Relaxed point defects in Sr5Nb5O17 (Immm)

Each is one defect in a periodic cell, named by the atoms that it adds and removes. Nearby atoms may have rearranged, and its site needn't be the most stable one. Unless it was free, the lattice is the bulk crystal's, which may come from another functional.

One O vacancy (Nb20O67Sr20), relaxed in PBEsol:
107
Lattice="-7.9582 5.656 0 -7.9582 -5.656 0 -1.9895 -2.828 16.4116" pbc="T T T"
Nb -9.953 -2.843 0.018
Sr -7.966 -0.014 0.04
O -11.939 2.612 0.031
Nb -9.942 2.819 0.012
Nb -5.963 2.788 0.021
O -3.976 2.598 0.065
Sr -7.969 5.634 0.07
O -13.793 -1.321 1.297
O -10.092 -1.336 1.323
O -5.829 -1.313 1.284
O -2.128 -1.331 1.308
O -9.783 -4.19 1.502
O -6.12 -4.177 1.509
O -9.808 1.433 1.454
O -6.127 1.451 1.491
O -15.922 -0.276 2.723
O -7.961 -0.254 2.739
O -11.946 0.161 2.779
O -3.972 0.164 2.767
Sr -11.941 -2.907 2.928
Sr -3.991 -2.907 2.922
Nb -9.948 -0.053 2.92
Nb -5.973 -0.055 2.907
Nb -13.936 -0.03 2.922
Nb -1.986 -0.03 2.94
Sr -7.954 -2.867 3.022
Sr -7.954 2.78 2.969
O -13.797 -1.615 4.024
O -5.85 -1.618 4.048
O -2.135 -1.607 4.033
O -10.069 -1.609 4.06
O -9.8 1.376 4.175
O -6.118 1.355 4.198
O -6.195 -4.353 4.285
O -9.732 -4.344 4.272
O -7.966 3.05 5.531
O -4.014 -3.155 5.559
O -11.908 -3.136 5.56
O -7.961 -2.571 5.58
Nb -13.918 -2.866 5.732
Nb -9.968 2.785 5.736
Nb -9.948 -2.813 5.823
Nb -5.978 -2.83 5.821
Sr -7.971 -5.802 6.711
O -13.811 -1.417 6.912
O -2.126 -1.435 6.91
O -10.105 -1.412 7.018
O -5.803 -1.411 7.017
O -9.832 1.492 7.072
O -6.089 1.514 7.075
O -9.757 -4.105 7.18
O -6.181 -4.092 7.192
Sr -7.953 -0.11 7.192
Sr -11.985 0.212 7.203
Sr -3.944 0.218 7.201
Sr -13.981 -2.635 9.111
Sr -9.889 2.89 9.113
O -15.98 -0.993 9.207
Sr -10.074 -2.707 9.264
Sr -5.815 -2.561 9.269
O -11.964 -1.263 9.335
O -12.058 -4.178 9.389
O -7.99 -1.434 9.381
O -3.817 -1.247 9.36
O -7.902 1.378 9.391
O -11.931 1.473 9.39
Nb -11.92 -5.551 10.644
Nb -7.945 0.008 10.645
Nb -11.932 0.08 10.637
O -9.915 -5.345 10.831
O -5.945 -0.215 10.833
O -13.953 -0.043 10.842
O -9.945 0.027 10.84
Nb -7.975 -5.782 10.879
O -7.833 -4.185 12.09
O -7.855 1.364 12.229
O -12.057 -4.288 12.288
O -16.059 -1.34 12.295
O -11.878 -1.306 12.309
O -3.83 -1.3 12.325
O -12.004 1.375 12.268
O -8.035 -1.288 12.352
Sr -9.956 0.013 13.439
Sr -5.959 -0.029 13.412
Sr -10.008 -5.589 13.547
Nb -11.956 -2.801 13.507
Nb -7.953 -2.816 13.507
Nb -3.951 -2.809 13.505
Sr -13.867 0.036 13.481
Nb -15.91 -2.918 13.594
O -9.944 -3 13.656
O -5.959 -2.674 13.66
O -13.93 -2.648 13.673
O -9.946 2.631 13.694
O -7.817 -4.373 14.88
O -12.077 -4.304 14.985
O -12.088 1.347 14.972
O -7.796 1.3 14.957
O -8.065 -1.556 15.116
O -16.038 -1.546 15.108
O -11.815 -1.503 15.086
O -3.856 -1.515 15.106
Nb -7.961 -5.681 16.402
O -9.945 -5.478 16.378
Sr -5.963 -2.861 16.375
Sr -13.914 -2.85 16.406
O -9.947 0.167 16.398
